Relaxed structures: Fd-3m YRh2(111) on P63/mmc SrAgP(0001)

3 cells of YRh2(111) on 4 of SrAgP(0001), with [11-2] along [11-20]; the film is strained by −4.1% and −4.1% in the plane and +3.7% along its normal. The learned potential PET-MAD placed the film on the substrate, for up to three pairs of terminations. DFT then relaxed up to 6 Å on each side of the interface, with the rest of the substrate held and the rest of the film rigid, and the same atoms of each slab alone.

The interface (24 Ag, 24 P, 36 Rh, 24 Sr and 18 Y atoms), relaxed in r2SCAN+rVV10:
126
Lattice="-8.7879 0 0 4.394 -7.6106 0 0 0 50.4" pbc="T T F"
Sr -4.307 -7.558 6.617
Sr -6.504 -3.753 6.617
P 2.198 -6.341 8.144
Ag -0.117 -5.142 8.07
P 0.001 -2.536 8.144
Ag -2.314 -1.337 8.07
Ag -4.31 -5.025 8.358
Ag -6.507 -1.219 8.358
P -2.231 -6.36 8.506
P -4.428 -2.555 8.506
Sr 0.043 -7.587 10.307
Sr -2.154 -3.782 10.307
Sr 2.164 -3.825 10.368
Sr -0.033 -0.02 10.368
Ag -2.197 -6.342 12.396
Ag 2.197 -6.342 12.396
P -4.394 -5.074 12.396
P 0 -5.074 12.396
Ag -4.394 -2.537 12.396
Ag 0 -2.537 12.396
P -6.591 -1.268 12.396
P -2.197 -1.268 12.396
Sr -2.197 -3.805 14.459
Sr 2.197 -3.805 14.459
Sr -4.394 0 14.459
Sr 0 0 14.459
P -2.197 -6.342 16.521
P 2.197 -6.342 16.521
Ag -4.394 -5.074 16.521
Ag 0 -5.074 16.521
P -4.394 -2.537 16.521
P 0 -2.537 16.521
Ag -6.591 -1.268 16.521
Ag -2.197 -1.268 16.521
Sr -2.197 -3.805 18.584
Sr 2.197 -3.805 18.584
Sr -4.394 0 18.584
Sr 0 0 18.584
Ag -2.197 -6.342 20.647
Ag 2.197 -6.342 20.647
P -4.394 -5.074 20.647
P 0 -5.074 20.647
Ag -4.394 -2.537 20.647
Ag 0 -2.537 20.647
P -6.591 -1.268 20.647
P -2.197 -1.268 20.647
Sr -2.197 -3.805 22.71
Sr 2.197 -3.805 22.71
Sr -4.394 0 22.71
Sr 0 0 22.71
P -2.197 -6.342 24.773
P 2.197 -6.342 24.773
Ag -4.394 -5.074 24.773
Ag 0 -5.074 24.773
P -4.394 -2.537 24.773
P 0 -2.537 24.773
Ag -6.591 -1.268 24.773
Ag -2.197 -1.268 24.773
Sr -2.054 -3.75 26.845
Sr 2.078 -3.713 26.849
Sr -0.02 -0.152 26.843
Sr -4.387 -0.004 26.757
P -4.394 -5.075 27.931
Ag -2.354 -6.4 28.842
Ag 2.229 -6.177 28.847
Ag -4.261 -2.642 28.843
P -0.122 -5.018 29.043
P -6.57 -1.407 29.036
P -2.091 -1.184 29.03
Ag -0.004 -2.528 29.626
Sr -0.002 -7.608 30.57
Sr -4.385 -5.064 30.759
Rh -1.376 -4.98 31.161
Rh -5.988 -2.509 31.163
Rh -1.431 -0.126 31.165
Y 1.308 -4.788 31.719
Y -2.602 -2.529 31.722
Y -7.492 -0.284 31.724
Rh 1.46 -7.555 33.418
Rh -0.785 -6.367 33.418
Rh 3.652 -6.332 33.43
Rh -5.077 -1.288 33.377
Rh -2.925 -5.078 33.465
Rh -5.126 -3.795 33.468
Rh -0.706 -3.819 33.493
Rh -7.308 -2.506 33.546
Rh -0.765 -1.265 33.541
Y -2.924 -7.601 35.035
Y 1.467 -5.088 35.03
Y -2.944 -2.534 35.031
Rh -4.401 -0.003 35.648
Rh -4.398 -5.08 35.682
Rh -0.008 -2.543 35.709
Y -1.469 -5.082 36.245
Y -1.476 -0.004 36.247
Y -5.861 -2.541 36.251
Rh -3.668 -6.348 37.898
Rh 0.726 -6.348 37.897
Rh 2.923 -5.081 37.897
Rh -3.668 -3.811 37.897
Rh 0.726 -3.811 37.898
Rh -1.471 -2.544 37.897
Rh -3.668 -1.275 37.898
Rh 0.726 -1.275 37.897
Rh -5.865 -0.007 37.897
Y -1.472 -5.08 39.52
Y -5.866 -2.543 39.52
Y -1.472 -0.006 39.52
Rh 1.456 -5.08 40.187
Rh -2.938 -2.543 40.187
Rh -7.332 -0.006 40.187
Y -4.4 -5.08 40.63
Y -0.006 -2.543 40.63
Y -4.4 -0.007 40.63
Rh 2.201 -6.367 42.343
Rh -2.187 -6.341 42.346
Rh -6.581 -3.805 42.346
Rh -2.193 -3.831 42.343
Rh -6.587 -1.294 42.343
Rh -2.187 -1.268 42.346
Rh -0.016 -5.084 42.354
Rh -4.41 -2.547 42.354
Rh -0.016 -0.01 42.354
Y -4.393 -5.086 43.824
Y 0.002 -2.549 43.824
Y -4.392 -0.012 43.824

The strained slab of Fd-3m YRh2(111) alone (36 Rh and 18 Y atoms), relaxed in r2SCAN+rVV10:
54
Lattice="-8.7879 0 0 4.394 -7.6106 0 0 0 25.6" pbc="T T F"
Rh -1.485 -5.092 6.548
Rh -5.879 -2.555 6.548
Rh -1.485 -0.018 6.548
Y -2.935 -7.605 6.934
Y 1.459 -5.068 6.934
Y -2.935 -2.532 6.934
Rh -5.092 -6.267 8.561
Rh -0.698 -3.73 8.561
Rh -5.092 -1.194 8.561
Rh 1.496 -7.561 8.761
Rh -0.717 -6.283 8.756
Rh -2.898 -5.024 8.761
Rh -5.111 -3.746 8.756
Rh -7.292 -2.488 8.761
Rh -0.717 -1.21 8.756
Y -2.919 -7.578 10.278
Y 1.474 -5.041 10.278
Y -2.919 -2.504 10.278
Rh -0.007 -7.605 10.914
Rh -4.401 -5.068 10.914
Rh -0.007 -2.531 10.914
Y 2.932 -7.59 11.481
Y -1.462 -5.053 11.481
Y -5.856 -2.516 11.481
Rh -1.473 -7.609 13.137
Rh -3.67 -6.34 13.138
Rh 0.723 -6.34 13.136
Rh 2.921 -5.072 13.137
Rh -3.67 -3.803 13.136
Rh 0.723 -3.803 13.138
Rh -1.473 -2.535 13.137
Rh -3.671 -1.266 13.138
Rh 0.724 -1.266 13.136
Y 2.919 -7.608 14.76
Y -1.475 -5.071 14.76
Y -5.868 -2.534 14.76
Rh -2.94 -7.608 15.427
Rh 1.454 -5.071 15.427
Rh -2.94 -2.534 15.427
Y -0.008 -7.608 15.87
Y -4.402 -5.072 15.87
Y -0.008 -2.535 15.87
Rh 2.199 -6.359 17.583
Rh -2.189 -6.333 17.586
Rh -0.018 -5.075 17.594
Rh -6.583 -3.796 17.586
Rh -2.195 -3.822 17.583
Rh -4.412 -2.538 17.594
Rh -6.589 -1.285 17.583
Rh -2.189 -1.259 17.586
Rh -0.018 -0.001 17.594
Y -4.395 -5.077 19.064
Y -0.001 -2.54 19.064
Y -4.395 -0.003 19.064

The interface (24 Ag, 24 P, 36 Rh, 24 Sr and 18 Y atoms), relaxed in r2SCAN+rVV10:
126
Lattice="-8.7879 0 0 4.394 -7.6106 0 0 0 51.84" pbc="T T F"
Ag 0.385 -4.852 6.512
Ag -1.812 -1.047 6.512
P 2.133 -6.38 7.131
P -0.064 -2.574 7.131
Sr 2.095 -3.865 8.82
Sr -0.101 -0.06 8.82
Sr 0.096 -7.555 8.915
Sr -2.101 -3.749 8.915
Ag -2.211 -6.35 10.841
Ag -4.408 -2.545 10.841
Ag 2.224 -6.329 10.925
P -4.377 -5.064 10.88
Ag 0.027 -2.523 10.925
P -6.574 -1.258 10.88
P -0.011 -5.08 10.978
P -2.208 -1.274 10.978
Sr -2.197 -3.805 12.965
Sr 2.197 -3.805 12.965
Sr -4.394 0 12.965
Sr 0 0 12.965
P -2.197 -6.342 15.028
P 2.197 -6.342 15.028
Ag -4.394 -5.074 15.028
Ag 0 -5.074 15.028
P -4.394 -2.537 15.028
P 0 -2.537 15.028
Ag -6.591 -1.268 15.028
Ag -2.197 -1.268 15.028
Sr -2.197 -3.805 17.091
Sr 2.197 -3.805 17.091
Sr -4.394 0 17.091
Sr 0 0 17.091
Ag -2.197 -6.342 19.154
Ag 2.197 -6.342 19.154
P -4.394 -5.074 19.154
P 0 -5.074 19.154
Ag -4.394 -2.537 19.154
Ag 0 -2.537 19.154
P -6.591 -1.268 19.154
P -2.197 -1.268 19.154
Sr -2.197 -3.805 21.217
Sr 2.197 -3.805 21.217
Sr -4.394 0 21.217
Sr 0 0 21.217
P -2.197 -6.342 23.279
P 2.197 -6.342 23.279
Ag -4.394 -5.074 23.279
Ag 0 -5.074 23.279
P -4.394 -2.537 23.279
P 0 -2.537 23.279
Ag -6.591 -1.268 23.279
Ag -2.197 -1.268 23.279
Sr -2.197 -3.805 25.342
Sr 2.197 -3.805 25.342
Sr -4.394 0 25.342
Sr 0 0 25.342
P 0.017 -5.068 27.19
Ag -2.17 -6.336 27.398
P -4.385 -5.103 27.447
Ag 0.004 -2.524 27.418
P -6.597 -1.257 27.444
Ag 2.196 -6.338 27.451
Ag -4.388 -2.55 27.468
P -2.166 -1.252 27.464
Sr -2.166 -3.822 29.412
Sr 2.154 -3.767 29.47
Sr -4.412 -0.054 29.452
Sr -4.284 -7.543 29.568
P 0.01 -5.14 31.038
P -4.364 -2.625 30.981
Ag -6.283 -1.716 32.319
Ag -1.796 -4.359 32.587
Rh -3.165 -6.855 32.726
Rh 1.086 -4.232 32.818
Rh -3.261 -1.878 32.779
Y -4.821 -4.5 33.083
Y -0.147 -6.913 33.221
Y -0.406 -1.619 33.193
Rh 1.898 -5.58 34.933
Rh -6.863 -0.509 34.886
Rh -4.661 -6.815 34.95
Rh -2.489 -3.064 34.95
Rh -6.834 -3.01 34.968
Rh -4.654 -1.767 35.036
Rh -2.446 -0.505 35.028
Rh -2.444 -5.604 35.059
Rh -0.266 -4.268 35.077
Y -4.666 -4.274 36.507
Y -0.251 -6.815 36.571
Y -0.257 -1.728 36.553
Rh 2.674 -6.778 37.214
Rh -1.736 -4.246 37.24
Rh -6.132 -1.69 37.226
Y -3.205 -6.789 37.785
Y 1.205 -4.253 37.775
Y -3.201 -1.734 37.787
Rh 1.183 -6.788 39.438
Rh -5.409 -5.519 39.437
Rh -1.014 -5.519 39.439
Rh -3.211 -4.252 39.438
Rh -5.408 -2.982 39.439
Rh -1.015 -2.982 39.437
Rh -7.605 -1.715 39.438
Rh -5.408 -0.445 39.437
Rh -1.015 -0.445 39.439
Y -3.213 -6.788 41.061
Y 1.181 -4.251 41.061
Y -3.213 -1.714 41.061
Rh -0.284 -6.788 41.727
Rh -4.678 -4.251 41.727
Rh -0.284 -1.714 41.727
Y 2.648 -6.788 42.17
Y -1.746 -4.251 42.17
Y -6.14 -1.714 42.17
Rh -1.756 -6.791 43.895
Rh -3.933 -5.538 43.884
Rh 0.467 -5.512 43.886
Rh -6.15 -4.255 43.895
Rh -3.927 -2.975 43.886
Rh 0.461 -3.001 43.884
Rh -1.756 -1.718 43.895
Rh -3.933 -0.464 43.884
Rh -8.321 -0.439 43.886
Y 2.655 -6.793 45.365
Y -1.739 -4.257 45.365
Y -6.133 -1.72 45.365

The interface (24 Ag, 24 P, 36 Rh, 24 Sr and 18 Y atoms), relaxed in r2SCAN+rVV10:
126
Lattice="-8.7879 0 0 4.394 -7.6106 0 0 0 51.2" pbc="T T F"
Ag 0.385 -4.852 6.638
Ag -1.812 -1.047 6.638
P 2.133 -6.38 7.257
P -0.064 -2.574 7.257
Sr 2.095 -3.865 8.947
Sr -0.101 -0.06 8.947
Sr 0.096 -7.555 9.041
Sr -2.101 -3.749 9.041
Ag -2.211 -6.35 10.968
P -4.377 -5.064 11.006
Ag -4.408 -2.545 10.968
P -6.574 -1.258 11.006
Ag 2.224 -6.329 11.051
P -0.011 -5.08 11.104
Ag 0.027 -2.523 11.051
P -2.208 -1.274 11.104
Sr -2.197 -3.805 13.092
Sr 2.197 -3.805 13.092
Sr -4.394 0 13.092
Sr 0 0 13.092
P -2.197 -6.342 15.154
P 2.197 -6.342 15.154
Ag -4.394 -5.074 15.154
Ag 0 -5.074 15.154
P -4.394 -2.537 15.154
P 0 -2.537 15.154
Ag -6.591 -1.268 15.154
Ag -2.197 -1.268 15.154
Sr -2.197 -3.805 17.217
Sr 2.197 -3.805 17.217
Sr -4.394 0 17.217
Sr 0 0 17.217
Ag -2.197 -6.342 19.28
Ag 2.197 -6.342 19.28
P -4.394 -5.074 19.28
P 0 -5.074 19.28
Ag -4.394 -2.537 19.28
Ag 0 -2.537 19.28
P -6.591 -1.268 19.28
P -2.197 -1.268 19.28
Sr -2.197 -3.805 21.343
Sr 2.197 -3.805 21.343
Sr -4.394 0 21.343
Sr 0 0 21.343
P -2.197 -6.342 23.406
P 2.197 -6.342 23.406
Ag -4.394 -5.074 23.406
Ag 0 -5.074 23.406
P -4.394 -2.537 23.406
P 0 -2.537 23.406
Ag -6.591 -1.268 23.406
Ag -2.197 -1.268 23.406
Sr -2.197 -3.805 25.469
Sr 2.197 -3.805 25.469
Sr -4.394 0 25.469
Sr 0 0 25.469
P -2.181 -1.28 27.439
Ag 2.168 -6.386 27.518
P -4.399 -5.075 27.527
Ag 0.01 -2.537 27.526
P -6.563 -1.254 27.548
Ag -2.199 -6.289 27.593
P 0.005 -5.08 27.567
Ag -4.357 -2.525 27.581
Sr 2.202 -3.866 29.409
Sr -0.024 -0.027 29.495
Sr -0.123 -7.572 29.74
Sr -2.081 -3.569 29.789
Ag -4.457 -4.907 31.39
P -2.235 -6.172 31.51
P -2.427 -1.048 31.617
Ag 1.128 -2.205 31.683
Y -0.162 -4.751 32.898
Y -4.692 -2.242 32.872
Y 4.175 -7.427 33.033
Rh -1.73 -7.496 33.394
Rh 2.61 -4.727 33.438
Rh -1.563 -2.36 33.423
Y 1.233 -7.396 34.158
Y -3.1 -4.825 34.158
Y 1.277 -2.321 34.497
Rh -0.922 -6.11 35.581
Rh 3.487 -6.134 35.562
Rh -3.126 -2.339 35.629
Rh -3.094 -7.386 35.81
Rh 1.296 -4.905 35.826
Rh -5.314 -3.607 35.779
Rh -0.931 -3.597 35.796
Rh -0.948 -1.057 35.767
Rh -5.293 -1.033 35.786
Y 1.273 -7.405 37.413
Y -3.124 -4.869 37.413
Y 1.268 -2.33 37.569
Rh 4.179 -7.382 37.947
Rh -0.22 -4.904 37.97
Rh -4.556 -2.333 37.954
Y -1.661 -7.404 38.59
Y 2.733 -4.867 38.59
Y -1.661 -2.331 38.59
Rh 2.744 -7.41 40.233
Rh -3.862 -6.148 40.229
Rh 0.532 -6.134 40.228
Rh -1.65 -4.873 40.233
Rh -3.861 -3.597 40.228
Rh 0.532 -3.611 40.229
Rh -6.044 -2.336 40.233
Rh -3.862 -1.074 40.229
Rh 0.532 -1.06 40.228
Y -1.662 -7.407 41.915
Y 2.732 -4.871 41.915
Y -1.663 -2.334 41.915
Rh 1.266 -7.409 42.425
Rh -3.127 -4.872 42.425
Rh 1.266 -2.336 42.425
Y 4.194 -7.407 43.282
Y -0.2 -4.87 43.282
Y -4.594 -2.333 43.282
Rh -0.202 -7.408 44.588
Rh -2.396 -6.14 44.594
Rh 2 -6.131 44.582
Rh -4.595 -4.872 44.588
Rh -2.394 -3.594 44.582
Rh 1.998 -3.603 44.594
Rh -0.202 -2.335 44.588
Rh -6.788 -1.057 44.582
Rh -2.396 -1.066 44.594

The strained slab of Fd-3m YRh2(111) alone (36 Rh and 18 Y atoms), relaxed in r2SCAN+rVV10:
54
Lattice="-8.7879 0 0 4.394 -7.6106 0 0 0 25.6" pbc="T T F"
Y 4.196 -7.411 6.876
Y -0.198 -4.871 6.877
Y -4.594 -2.336 6.877
Rh -1.68 -7.417 7.513
Rh 2.716 -4.878 7.513
Rh -1.677 -2.34 7.513
Y 1.273 -7.406 8.273
Y -3.121 -4.869 8.273
Y 1.272 -2.332 8.275
Rh -3.103 -7.405 9.798
Rh -0.919 -6.14 9.762
Rh 3.471 -6.134 9.755
Rh 1.291 -4.869 9.797
Rh -5.314 -3.604 9.765
Rh -0.923 -3.597 9.756
Rh -3.104 -2.332 9.795
Rh -5.318 -1.06 9.756
Rh -0.92 -1.067 9.767
Y 1.27 -7.403 11.489
Y -3.123 -4.866 11.489
Y 1.271 -2.33 11.491
Rh 4.194 -7.398 11.98
Rh -0.2 -4.862 11.979
Rh -4.593 -2.325 11.979
Y -1.662 -7.399 12.613
Y 2.732 -4.862 12.613
Y -1.662 -2.325 12.613
Rh 2.743 -7.405 14.256
Rh -3.863 -6.143 14.252
Rh 0.532 -6.129 14.252
Rh -1.651 -4.868 14.256
Rh -3.862 -3.592 14.252
Rh 0.531 -3.606 14.252
Rh -6.045 -2.331 14.256
Rh -3.863 -1.069 14.252
Rh 0.532 -1.055 14.252
Y -1.663 -7.402 15.938
Y 2.731 -4.865 15.938
Y -1.663 -2.329 15.938
Rh 1.266 -7.404 16.448
Rh -3.128 -4.867 16.448
Rh 1.266 -2.33 16.448
Y 4.193 -7.401 17.305
Y -0.201 -4.864 17.305
Y -4.595 -2.328 17.305
Rh -0.202 -7.403 18.611
Rh -2.397 -6.135 18.618
Rh 2 -6.126 18.605
Rh -4.596 -4.866 18.611
Rh -2.394 -3.589 18.605
Rh 1.997 -3.598 18.618
Rh -0.202 -2.329 18.611
Rh -6.788 -1.052 18.605
Rh -2.397 -1.061 18.618
